Relaxed surfaces of SrMg8Zn4 (I4/mmm)

Miller indices refer to the conventional cell with roughly a = 9.9 Å, c = 5.7 Å. A slab's termination, or an adsorbate's site, needn't be the most stable one. Unless it was free, the lattice is the bulk crystal's, which may come from another functional.

A (101) slab (24 Mg, 3 Sr and 12 Zn atoms), relaxed in r2SCAN with the first 13 atoms held:
39
Lattice="7.5129 0 0 1.0166 7.4438 0 0 0 28.5109" pbc="T T F"
Sr 0 0 12.524
Zn 3.756 0 12.524
Mg 5.242 2.602 12.524
Zn 0.508 3.722 12.524
Mg 3.287 4.842 12.524
Mg 6.096 5.32 13.884
Mg 2.271 1.982 14.21
Mg 5.08 0.736 14.935
Zn 7.005 2.835 14.935
Mg 1.417 4.933 14.935
Zn 3.756 6.557 14.935
Mg 4.225 3.688 15.661
Mg 0.4 0.349 15.987
Sr 2.14 1.868 7.459
Mg 7.229 4.328 7.844
Mg 5.266 6.577 7.844
Zn 5.651 1.803 7.855
Zn 2.552 5.355 7.855
Mg 8.119 7.086 8.86
Mg 4.325 3.774 9.364
Mg 7.178 2.459 10.116
Mg 3.407 6.779 10.116
Zn 4.808 0.876 10.203
Zn 1.519 4.645 10.203
Mg 6.244 5.449 10.836
Mg 2.477 2.162 11.162
Mg 3.187 0.824 17.314
Zn 5.98 1.983 17.339
Mg 1.247 3.046 17.314
Zn 2.774 5.657 17.339
Sr 6.478 5.653 17.383
Mg 4.126 3.6 18.79
Mg 0.284 0.248 19.023
Zn 4.938 0.935 19.53
Zn 1.595 4.766 19.53
Mg 6.892 3.006 19.926
Mg 3.911 6.422 19.926
Mg 2.32 2.024 20.33
Mg 6.89 6.013 20.668

A (101) slab (24 Mg, 3 Sr and 12 Zn atoms), relaxed in r2SCAN with the first 15 atoms held:
39
Lattice="7.5129 0 0 1.0166 7.4438 0 0 0 29.5449" pbc="T T F"
Mg 6.096 5.32 12.198
Mg 2.271 1.982 12.524
Mg 5.08 0.736 13.249
Zn 7.005 2.835 13.249
Mg 1.417 4.933 13.249
Zn 3.756 6.557 13.249
Mg 4.225 3.688 13.975
Mg 0.4 0.349 14.301
Mg 3.209 0.828 15.661
Zn 5.988 1.948 15.661
Mg 1.254 3.067 15.661
Zn 2.74 5.669 15.661
Sr 6.496 5.669 15.661
Mg 4.063 3.546 17.021
Mg 0.238 0.207 17.347
Mg 4.206 3.671 7.896
Mg 7.119 2.61 8.316
Mg 3.549 6.701 8.316
Zn 4.888 0.917 8.713
Zn 1.57 4.719 8.713
Mg 6.32 5.515 8.993
Mg 2.406 2.1 9.468
Sr 0.005 0.004 10.761
Mg 5.252 2.632 10.912
Zn 8.016 3.694 10.858
Mg 3.319 4.848 10.912
Zn 4.745 7.442 10.858
Zn 4.96 1.022 18.013
Zn 1.684 4.776 18.013
Mg 6.852 3.167 18.089
Mg 4.065 6.36 18.089
Mg 2.22 1.937 18.673
Mg 6.849 5.977 19.259
Zn 3.881 0.3 20.391
Mg 6.664 1.243 20.377
Zn 0.822 3.804 20.391
Mg 2.133 6.434 20.377
Sr 4.421 3.858 20.698
Mg 1.84 1.606 21.687

A (100) slab (24 Mg, 3 Sr and 12 Zn atoms), relaxed in r2SCAN with the first 13 atoms held:
39
Lattice="5.5272 0 0 0 9.8799 0 0 0 28.7334" pbc="T T F"
Sr 0 0 12.64
Mg 2.764 2.154 12.64
Mg 0 3.454 12.64
Mg 0 6.426 12.64
Mg 2.764 7.726 12.64
Mg 2.764 4.94 14.126
Mg 2.764 0 14.794
Zn 1.382 2.47 15.11
Zn 4.145 2.47 15.11
Zn 1.382 7.41 15.11
Zn 4.145 7.41 15.11
Mg 0 4.94 15.426
Mg 0 0 16.093
Sr 2.764 4.94 7.547
Mg 0 2.78 7.659
Mg 0 7.1 7.659
Mg 2.764 1.518 7.876
Mg 2.764 8.362 7.876
Mg 0 0 8.975
Mg 0 4.94 9.822
Zn 1.348 2.469 10.212
Zn 4.179 2.469 10.212
Zn 1.348 7.41 10.212
Zn 4.179 7.41 10.212
Mg 2.764 0 10.508
Mg 2.764 4.94 11.106
Mg 2.764 1.479 17.543
Mg 2.764 8.401 17.543
Mg 0 2.771 17.57
Sr 2.764 4.94 17.589
Mg 0 7.109 17.57
Mg 0 0 19.263
Zn 1.457 2.515 19.936
Zn 4.07 2.515 19.936
Mg 0 4.94 19.868
Zn 1.457 7.364 19.936
Zn 4.07 7.364 19.936
Mg 2.764 0 20.475
Mg 2.764 4.94 20.93

A (001) slab (32 Mg, 4 Sr and 16 Zn atoms), relaxed in r2SCAN:
52
Lattice="9.8799 0 0 0 9.8799 0 0 0 26.4544" pbc="T T F"
Zn 2.27 2.27 8.326
Zn 7.61 7.61 8.326
Sr 0 0 8.836
Mg 4.944 2.732 8.956
Mg 2.732 4.944 8.956
Mg 7.148 4.936 8.956
Mg 4.936 7.148 8.956
Mg 6.392 0.004 9.22
Mg 9.876 3.488 9.22
Mg 0.004 6.392 9.22
Mg 3.488 9.876 9.22
Zn 7.406 2.474 10.371
Zn 2.474 7.406 10.371
Zn 2.593 2.593 10.794
Zn 7.287 7.287 10.794
Sr 4.94 4.94 11.72
Mg 7.761 0.008 11.845
Mg 9.872 2.119 11.845
Mg 0.008 7.761 11.845
Mg 2.119 9.872 11.845
Mg 4.974 1.466 11.855
Mg 8.413 4.906 11.855
Mg 1.466 4.974 11.855
Mg 4.906 8.413 11.855
Zn 7.352 2.528 13.091
Zn 2.528 7.352 13.091
Zn 2.412 2.412 13.363
Zn 7.468 7.468 13.363
Mg 3.474 0.034 14.599
Mg 4.932 2.821 14.609
Mg 0.034 3.474 14.599
Mg 2.821 4.932 14.609
Mg 7.059 4.948 14.609
Mg 9.846 6.406 14.599
Mg 4.948 7.059 14.609
Mg 6.406 9.846 14.599
Sr 0 0 14.735
Zn 7.533 2.347 15.66
Zn 2.347 7.533 15.66
Zn 2.466 2.466 16.084
Zn 7.414 7.414 16.084
Mg 4.936 1.452 17.234
Mg 1.452 4.936 17.234
Mg 8.428 4.944 17.234
Mg 4.944 8.428 17.234
Mg 2.208 0.004 17.499
Mg 0.004 2.208 17.499
Mg 9.876 7.672 17.499
Mg 7.672 9.876 17.499
Sr 4.94 4.94 17.618
Zn 7.21 2.67 18.129
Zn 2.67 7.21 18.129

A (110) slab (16 Mg, 2 Sr and 8 Zn atoms), relaxed in r2SCAN with the first 11 atoms held:
26
Lattice="5.5272 0 0 2.7636 6.9861 0 0 0 27.8489" pbc="T T F"
Zn 1.382 0 11.193
Zn 4.145 0 11.193
Mg 5.527 2.442 12.244
Mg 2.764 4.544 12.244
Mg 2.764 1.523 13.163
Mg 5.527 5.463 13.163
Sr 0 0 14.686
Zn 1.382 3.493 14.686
Zn 4.145 3.493 14.686
Mg 2.764 1.523 16.209
Mg 5.527 5.463 16.209
Sr 2.764 0 7.546
Zn 1.382 3.493 7.866
Zn 4.145 3.493 7.866
Mg 5.527 1.502 9.201
Mg 2.764 5.484 9.201
Mg 2.764 2.371 10.164
Mg 5.527 4.616 10.164
Mg 5.527 2.473 17.125
Mg 2.764 4.513 17.125
Zn 1.361 0 18.137
Zn 4.166 0 18.137
Mg 2.764 2.356 19.219
Mg 5.527 4.63 19.219
Mg 5.527 1.563 20.088
Mg 2.764 5.423 20.088

A (111) slab (40 Mg, 5 Sr and 20 Zn atoms), relaxed in r2SCAN with the first 24 atoms held:
65
Lattice="11.3208 0 0 -2.6985 10.9945 0 0 0 25.5844" pbc="T T F"
Mg 0.531 1.52 10.812
Mg 7.273 10.117 10.812
Zn 0.132 4.336 10.951
Zn 5.792 4.336 10.951
Zn -1.218 9.833 10.951
Zn 4.443 9.833 10.951
Mg -0.267 7.152 11.089
Mg 1.613 9.549 11.089
Mg 2.962 3.452 11.382
Mg 5.976 7.295 11.382
Sr 8.622 2.116 12.035
Mg 2.962 0.781 12.687
Mg 8.57 7.932 12.687
Mg 1.613 5.678 12.98
Mg 3.493 8.075 12.98
Zn -1.218 5.394 13.118
Zn 4.443 5.394 13.118
Zn -2.567 10.891 13.118
Zn 3.094 10.891 13.118
Mg 5.393 2.713 13.257
Mg 7.273 5.11 13.257
Mg 0.315 2.856 13.55
Mg 5.924 10.007 13.55
Sr 0.263 8.672 14.202
Sr -2.546 10.875 7.597
Mg -0.351 5.871 8.427
Mg 2.837 9.936 8.427
Mg 4.417 3.354 8.578
Mg 6.418 5.906 8.578
Mg 8.13 0.556 8.792
Mg 10.02 2.967 8.792
Zn 0.138 8.77 8.778
Zn 1.547 3.345 8.852
Zn 5.742 8.694 8.852
Zn 7.249 3.193 9.189
Mg 2.982 0.711 9.311
Mg 8.642 7.929 9.311
Sr 2.984 6.538 9.627
Mg 5.602 1.322 10.571
Mg 8.674 5.238 10.571
Mg 2.915 3.516 14.844
Mg 5.903 7.325 14.844
Mg 7.243 1.26 15.1
Mg 9.125 3.66 15.1
Zn 4.418 0.898 15.228
Zn 10.062 0.987 15.17
Zn 8.803 6.49 15.228
Zn 3.139 6.416 15.281
Mg 1.593 0.679 15.47
Mg 8.342 9.286 15.47
Mg 0.23 5.477 15.679
Mg 3.358 9.465 15.679
Sr 5.882 4.265 16.616
Mg 0.141 2.706 17.037
Zn 1.649 7.585 17.044
Mg 6.028 10.212 17.037
Zn 3.292 2.138 17.304
Zn 8.549 2.173 17.338
Zn 7.331 7.288 17.304
Mg -1.148 7.818 17.399
Mg 0.756 10.246 17.399
Mg 2.446 4.847 17.661
Mg 4.498 7.464 17.661
Mg 5.999 0.883 17.785
Mg 9.195 4.958 17.785

A (112) slab (40 Mg, 5 Sr and 20 Zn atoms), relaxed in r2SCAN with the first 24 atoms held:
65
Lattice="7.5129 0 0 0 13.9722 0 0 0 27.6888" pbc="T T F"
Zn 0.508 3.493 11.555
Zn 0.508 10.479 11.555
Mg 5.242 2.442 11.941
Mg 5.242 11.53 11.941
Mg 6.096 5.463 12.279
Mg 6.096 8.509 12.279
Sr 0 0 12.84
Zn 3.756 0 12.84
Zn 3.756 6.986 12.84
Mg 1.417 5.463 13.4
Mg 1.417 8.509 13.4
Mg 2.271 2.442 13.738
Mg 2.271 11.53 13.738
Zn 7.005 3.493 14.125
Zn 7.005 10.479 14.125
Mg 4.225 4.544 14.511
Mg 4.225 9.428 14.511
Mg 5.08 1.523 14.849
Mg 5.08 12.449 14.849
Zn 2.74 0 15.409
Zn 2.74 6.986 15.409
Sr 6.496 6.986 15.409
Mg 0.4 1.523 15.97
Mg 0.4 12.449 15.97
Sr 2.046 0 7.52
Zn 5.445 0 7.958
Mg 3.621 5.342 8.196
Zn 5.861 6.986 8.238
Mg 3.621 8.63 8.196
Mg 4.293 2.424 8.733
Mg 4.293 11.548 8.733
Zn 1.652 3.556 9.095
Zn 1.652 10.416 9.095
Mg 6.407 4.475 9.285
Mg 6.407 9.498 9.285
Mg 7.166 1.551 9.543
Mg 7.166 12.422 9.543
Sr 1.105 6.986 10.113
Zn 4.573 6.986 10.411
Zn 4.854 0 10.494
Mg 2.417 1.499 10.83
Mg 2.417 12.473 10.83
Mg 3.294 4.516 11.223
Mg 3.294 9.456 11.223
Mg 1.264 4.56 16.302
Mg 1.264 9.413 16.302
Zn 6.009 3.555 16.616
Zn 6.009 10.417 16.616
Mg 3.171 2.411 16.98
Mg 3.171 11.561 16.98
Mg 4.082 5.502 17.431
Mg 4.082 8.47 17.431
Zn 1.613 6.986 17.91
Zn 1.637 0 18.034
Sr 5.453 0 18.12
Mg 6.847 5.441 18.681
Mg 6.847 8.531 18.681
Mg 0.239 2.564 18.818
Mg 0.239 11.408 18.818
Zn 4.942 3.282 18.986
Zn 4.942 10.69 18.986
Mg 2.316 4.589 19.497
Mg 2.316 9.383 19.497
Mg 2.929 1.615 19.966
Mg 2.929 12.357 19.966

A (211) slab (24 Mg, 3 Sr and 12 Zn atoms), relaxed in r2SCAN with the first 13 atoms held:
39
Lattice="7.5129 0 0 -3.0497 10.4039 0 0 0 25.0011" pbc="T T F"
Mg -0.617 7.892 11.151
Sr 0 0 11.372
Zn 3.756 0 11.372
Zn -1.525 5.202 11.372
Mg 5.08 2.512 11.592
Mg 0.4 3.342 12.345
Mg 3.209 4.783 12.41
Mg 2.192 8.098 12.578
Zn 2.74 1.904 13.097
Zn 4.971 7.106 13.097
Mg 0.238 6.114 13.617
Mg 5.08 0.466 13.85
Mg -0.779 9.43 13.785
Mg 1.589 3.885 7.842
Sr -0.887 6.514 7.818
Mg 3.91 9.078 8.04
Zn 2.677 6.472 8.092
Zn 0.312 1.35 8.471
Mg -0.66 9.923 8.793
Mg 5.073 1.116 8.922
Mg 4.249 4.331 9.251
Zn -0.568 3.393 9.603
Zn 1.669 8.481 9.598
Mg 2.339 2.264 10.242
Mg 1.218 5.629 10.397
Mg 4.092 7.09 10.384
Mg 0.454 1.329 14.526
Zn 3.966 9.025 14.693
Zn 1.849 3.772 14.753
Sr 5.496 3.815 14.9
Mg 3.022 6.396 15.074
Mg -1.627 7.089 15.926
Mg 1.243 8.642 16.028
Mg 3.265 1.423 16.145
Zn 0.589 5.496 16.345
Zn 6.027 0.719 16.376
Mg -2.022 9.914 16.862
Mg 0.503 2.669 17.187
Mg 2.97 4.432 17.304

A (310) slab (64 Mg, 8 Sr and 32 Zn atoms), relaxed in r2SCAN:
104
Lattice="5.5272 0 0 0 31.2429 0 0 0 27.8971" pbc="T T F"
Mg 0 27.828 7.956
Zn 1.335 25.377 8.078
Zn 4.193 25.377 8.078
Mg 2.764 2.944 8.323
Mg 2.764 12.015 8.376
Mg 0 18.469 8.381
Mg 0 4.195 8.502
Mg 2.764 19.698 8.526
Sr 0 21.952 8.912
Mg 0 1.195 9.004
Sr 2.764 6.329 9.107
Mg 2.764 16.695 9.083
Mg 2.764 27.5 9.133
Zn 1.266 29.89 9.376
Zn 4.262 29.89 9.376
Mg 0 11.627 9.463
Zn 1.47 14.137 9.564
Zn 4.057 14.137 9.564
Mg 2.764 23.844 9.842
Mg 0 8.429 9.871
Mg 2.764 0.745 10.325
Mg 2.764 9.579 10.424
Mg 0 16.286 10.425
Mg 0 25.034 10.474
Zn 1.352 3.158 10.87
Zn 4.175 3.158 10.87
Zn 1.419 18.684 10.916
Zn 4.109 18.684 10.916
Mg 0 5.618 11.222
Mg 2.764 21.142 11.204
Mg 0 27.962 11.169
Mg 2.764 12.346 11.506
Mg 2.764 29.266 11.653
Mg 0 13.581 11.869
Mg 2.764 26.12 11.995
Sr 0 0.047 12.344
Mg 0 10.475 12.256
Zn 1.418 23.399 12.34
Zn 4.109 23.399 12.34
Zn 1.372 7.825 12.358
Zn 4.155 7.825 12.358
Mg 0 20.772 12.449
Mg 2.764 5.18 12.496
Sr 2.764 15.64 12.491
Mg 2.764 2.079 13.093
Mg 0 17.684 13.147
Mg 0 25.675 13.377
Mg 0 3.274 13.509
Mg 2.764 10.037 13.509
Mg 2.764 18.897 13.535
Zn 1.375 28.136 13.819
Zn 4.153 28.136 13.819
Zn 1.375 12.48 14.079
Zn 4.153 12.48 14.079
Mg 0 6.099 14.389
Mg 2.764 21.718 14.362
Mg 2.764 30.578 14.389
Mg 0 14.94 14.52
Mg 2.764 7.294 14.804
Mg 0 22.932 14.75
Mg 2.764 4.193 15.401
Mg 0 19.844 15.448
Sr 2.764 24.975 15.406
Zn 1.372 1.547 15.539
Zn 4.155 1.547 15.539
Sr 0 9.325 15.553
Zn 1.418 17.216 15.557
Zn 4.109 17.216 15.557
Mg 0 30.14 15.641
Mg 2.764 14.495 15.902
Mg 0 27.035 16.028
Mg 2.764 11.349 16.244
Mg 2.764 28.269 16.391
Mg 0 3.755 16.675
Mg 0 12.654 16.728
Mg 2.764 19.473 16.693
Zn 1.352 6.215 17.027
Zn 4.175 6.215 17.027
Zn 1.419 21.931 16.981
Zn 4.109 21.931 16.981
Mg 0 15.582 17.423
Mg 0 24.329 17.472
Mg 2.764 31.037 17.473
Mg 2.764 8.628 17.572
Mg 0 0.944 18.027
Mg 2.764 16.772 18.055
Zn 1.47 26.479 18.333
Zn 4.057 26.479 18.333
Mg 0 28.989 18.434
Zn 1.266 10.726 18.521
Zn 4.262 10.726 18.521
Sr 2.764 3.043 18.79
Mg 2.764 13.116 18.764
Mg 2.764 23.921 18.815
Mg 0 8.178 18.893
Sr 0 18.664 18.986
Mg 0 5.178 19.395
Mg 2.764 20.917 19.371
Mg 0 22.147 19.516
Mg 2.764 28.601 19.521
Mg 2.764 6.429 19.574
Zn 1.335 15.238 19.819
Zn 4.193 15.238 19.819
Mg 0 12.788 19.942

A (321) slab (40 Mg, 5 Sr and 20 Zn atoms), relaxed in r2SCAN with the first 23 atoms held:
65
Lattice="7.5129 0 0 2.43 14.6255 0 0 0 27.1864" pbc="T T F"
Mg 7.751 6.471 11.632
Zn 2.74 2.258 12.121
Zn 3.955 9.57 12.121
Mg 7.672 12.67 12.61
Mg 3.047 7.008 12.97
Mg 5.08 1.038 13.192
Mg 8.689 9.408 13.229
Zn 1.723 4.515 13.349
Sr 5.48 4.515 13.349
Zn 2.938 11.828 13.349
Mg 5.88 7.993 13.506
Mg 4.701 14.248 13.468
Mg 0.4 2.022 13.727
Mg 5.717 10.986 14.087
Zn 8.22 6.773 14.576
Zn 9.435 14.086 14.576
Mg 3.209 2.56 15.065
Mg 8.526 11.524 15.425
Mg 3.047 5.553 15.647
Mg 6.655 13.923 15.684
Zn 5.988 1.718 15.804
Sr 3.447 9.031 15.804
Zn 7.203 9.031 15.804
Mg 4.57 3.661 7.88
Mg 9.354 12.526 7.995
Mg 3.969 6.556 8.289
Sr 4.559 10.133 8.254
Mg 5.017 0.492 8.352
Mg 1.084 4.94 8.496
Mg 4.782 13.602 8.487
Zn 8.103 10.087 8.616
Zn 7.033 2.506 8.688
Mg 6.945 7.57 8.75
Mg 2.293 2.039 9.107
Zn 7.145 12.408 9.649
Zn 5.991 5.09 9.844
Mg 2.212 8.195 10.137
Mg 5.047 2.476 10.604
Mg 2.03 11.134 10.736
Mg 3.146 4.906 10.756
Sr 9.924 14.6 10.843
Zn 3.649 0.008 10.905
Zn 4.955 7.325 10.869
Mg 6.679 9.702 11.021
Mg 7.929 3.455 11.109
Mg 4.859 12.119 11.259
Mg 7.812 4.116 15.967
Mg 3.836 12.48 15.977
Mg 5.92 6.541 16.121
Mg 1.189 0.812 16.39
Zn 4.99 3.959 16.916
Zn 6.276 11.333 17.074
Mg 1.161 6.983 17.621
Mg 4.081 1.457 17.915
Zn 3.978 6.253 18.115
Mg 8.56 10.053 18.169
Zn 5.211 13.579 18.155
Mg 2.304 3.886 18.32
Mg 6.974 2.427 18.436
Mg 5.927 8.474 18.43
Sr 8.892 13.551 18.457
Mg 4.088 11.081 18.759
Mg 6.495 5.332 18.856
Zn 3.188 8.465 18.882
Zn 1.672 1.037 19.061

A (111) slab (80 Mg, 10 Sr and 40 Zn atoms), relaxed in r2SCAN:
130
Lattice="11.3208 0 0 5.3971 21.989 0 0 0 26.2365" pbc="T T F"
Sr 16.564 21.874 7.576
Mg 8.435 9.892 8.45
Mg 14.367 16.901 8.446
Mg 11.635 5.812 8.459
Mg 11.205 20.96 8.455
Mg 6.891 3.328 8.571
Mg 4.885 5.943 8.575
Mg 9.64 14.331 8.562
Mg 7.578 16.888 8.557
Mg 3.212 0.568 8.786
Mg 1.318 2.961 8.803
Zn 9.783 3.331 8.843
Mg 5.883 11.529 8.803
Mg 3.989 14 8.793
Zn 8.274 19.695 8.839
Zn 13.897 19.793 8.827
Zn 5.747 8.645 8.917
Zn 10.983 8.599 8.895
Zn 12.473 14.555 8.912
Zn 4.092 3.227 9.23
Mg 2.569 8.066 9.184
Mg 11.146 11.556 9.181
Zn 6.791 14.18 9.165
Mg 8.345 0.687 9.34
Mg 5.351 18.938 9.338
Sr 8.329 6.499 9.605
Sr 11.013 17.558 9.585
Mg 5.731 1.329 10.601
Mg 2.66 5.303 10.567
Mg 8.497 12.322 10.556
Mg 5.37 16.258 10.594
Mg 4.024 10.099 10.733
Mg 13.471 12.507 10.716
Mg 10.788 1.505 10.797
Mg 6.741 21.113 10.788
Zn 11.222 4.288 10.973
Zn 5.58 4.389 10.979
Zn 12.494 9.797 11.048
Zn 6.856 9.893 10.999
Zn 8.268 15.345 10.957
Zn 13.935 15.311 10.996
Zn 9.553 20.853 10.955
Mg 11.545 7.119 11.15
Mg 9.679 9.522 11.142
Mg 14.255 18.156 11.137
Mg 12.395 20.504 11.145
Zn 15.231 20.824 11.071
Mg 8.039 18.254 11.349
Mg 8.337 3.446 11.358
Mg 5.348 7.276 11.372
Mg 11.033 14.467 11.361
Sr 2.677 2.109 12.003
Sr 5.382 13.088 11.959
Mg 8.369 0.791 12.709
Mg 2.761 7.94 12.671
Mg 11.074 11.793 12.667
Mg 5.473 18.936 12.709
Mg 12.379 16.678 12.946
Mg 9.69 5.64 12.962
Mg 7.814 8.049 12.953
Mg 10.494 19.061 12.956
Zn 6.878 5.394 13.118
Zn 12.538 5.394 13.118
Zn 8.239 10.901 13.122
Zn 13.88 10.891 13.077
Zn 9.577 16.389 13.118
Zn 15.237 16.389 13.118
Zn 10.915 21.877 13.115
Zn 16.594 21.886 13.159
Mg 5.942 2.739 13.284
Mg 4.066 5.148 13.275
Mg 8.659 13.716 13.28
Mg 6.774 16.099 13.291
Mg 5.387 9.997 13.528
Mg 13.68 13.841 13.527
Mg 10.995 2.848 13.565
Mg 8.079 20.984 13.569
Sr 11.079 8.679 14.233
Sr 13.771 19.689 14.277
Mg 8.408 3.512 14.865
Mg 5.419 7.342 14.879
Mg 11.114 14.523 14.887
Mg 8.12 18.31 14.875
Mg 4.077 1.266 15.094
Mg 2.211 3.669 15.087
Mg 6.758 12.273 15.092
Mg 4.898 14.621 15.1
Zn 6.9 0.895 15.238
Zn 1.262 0.991 15.188
Zn 3.922 11.953 15.166
Zn 5.218 17.466 15.241
Zn 8.176 6.399 15.257
Zn 2.534 6.5 15.263
Zn 9.6 11.924 15.282
Zn 10.885 17.432 15.28
Mg 2.968 9.283 15.439
Mg 12.412 11.664 15.449
Mg 9.732 0.689 15.503
Mg 5.682 20.27 15.521
Mg 8.025 9.459 15.635
Mg 13.784 16.519 15.642
Mg 11.096 5.485 15.67
Mg 10.656 20.455 15.681
Sr 5.427 4.289 16.631
Sr 8.14 15.219 16.651
Mg 5.411 10.101 16.896
Mg 13.802 13.839 16.899
Zn 9.664 7.561 17.007
Mg 11.187 2.722 17.052
Zn 12.362 18.597 17.071
Mg 8.007 21.221 17.055
Zn 8.009 2.143 17.32
Zn 2.773 2.189 17.342
Zn 6.68 18.222 17.325
Zn 3.973 7.457 17.394
Mg 12.438 7.827 17.433
Zn 5.256 12.984 17.41
Zn 10.879 13.082 17.398
Mg 15.164 18.777 17.444
Mg 13.27 21.248 17.433
Mg 10.544 10.22 17.451
Mg 8.871 4.845 17.662
Mg 6.865 7.46 17.666
Mg 11.575 15.889 17.679
Mg 9.513 18.446 17.674
Mg 5.321 0.896 17.787
Mg 2.121 4.976 17.777
Mg 7.948 11.817 17.781
Mg 4.786 15.876 17.791
Sr 13.91 10.903 18.661

A (100) slab (48 Mg, 6 Sr and 24 Zn atoms), relaxed in r2SCAN:
78
Lattice="5.5272 0 0 0 19.7597 0 0 0 30.2198" pbc="T T F"
Sr 2.764 14.82 7.517
Mg 0 12.534 7.672
Mg 0 17.112 7.678
Mg 2.764 11.3 7.883
Mg 2.764 18.344 7.881
Mg 0 0.1 9.063
Mg 0 9.781 9.067
Mg 0 4.936 9.719
Mg 0 14.82 9.767
Zn 1.355 12.324 10.21
Zn 4.172 12.324 10.21
Zn 1.361 17.311 10.211
Zn 4.167 17.311 10.211
Zn 1.282 2.454 10.295
Zn 4.245 2.454 10.295
Zn 1.284 7.422 10.286
Zn 4.243 7.422 10.286
Mg 2.764 0.087 10.452
Mg 2.764 9.791 10.452
Mg 2.764 4.936 10.938
Mg 2.764 14.822 11.083
Sr 0 9.886 12.619
Mg 2.764 12.027 12.63
Mg 0 13.33 12.623
Mg 0 16.309 12.624
Mg 2.764 17.611 12.639
Sr 0 19.751 12.613
Mg 2.764 2.176 12.662
Mg 0 3.464 12.698
Mg 0 6.413 12.691
Mg 2.764 7.699 12.652
Mg 2.764 4.94 14.065
Mg 2.764 14.822 14.115
Mg 2.764 0 14.82
Mg 2.764 9.879 14.797
Zn 1.392 2.476 15.129
Zn 4.136 2.476 15.129
Zn 1.382 7.41 15.11
Zn 4.145 7.41 15.11
Zn 1.372 12.343 15.091
Zn 4.155 12.343 15.091
Zn 1.382 17.29 15.11
Zn 4.145 17.29 15.11
Mg 0 4.941 15.423
Mg 0 14.82 15.399
Mg 0 -0.002 16.105
Mg 0 9.88 16.155
Mg 2.764 8.407 17.529
Mg 2.764 11.356 17.522
Mg 2.764 1.489 17.597
Mg 0 2.792 17.59
Sr 2.764 4.934 17.6
Mg 0 7.121 17.568
Mg 0 12.644 17.557
Sr 2.764 14.828 17.607
Mg 0 16.969 17.58
Mg 2.764 18.27 17.596
Mg 0 -0.002 19.137
Mg 0 9.883 19.282
Mg 0 5.029 19.768
Mg 0 14.732 19.768
Zn 1.48 7.398 19.934
Zn 4.047 7.398 19.934
Zn 1.481 12.366 19.925
Zn 4.046 12.366 19.925
Zn 1.409 2.496 20.01
Zn 4.118 2.496 20.01
Zn 1.403 17.268 20.009
Zn 4.124 17.268 20.009
Mg 2.764 0 20.453
Mg 2.764 9.884 20.501
Mg 2.764 5.039 21.153
Mg 2.764 14.72 21.157
Mg 0 3.52 22.337
Mg 0 16.235 22.339
Mg 2.764 2.286 22.548
Mg 2.764 17.468 22.542
Sr 0 0 22.703
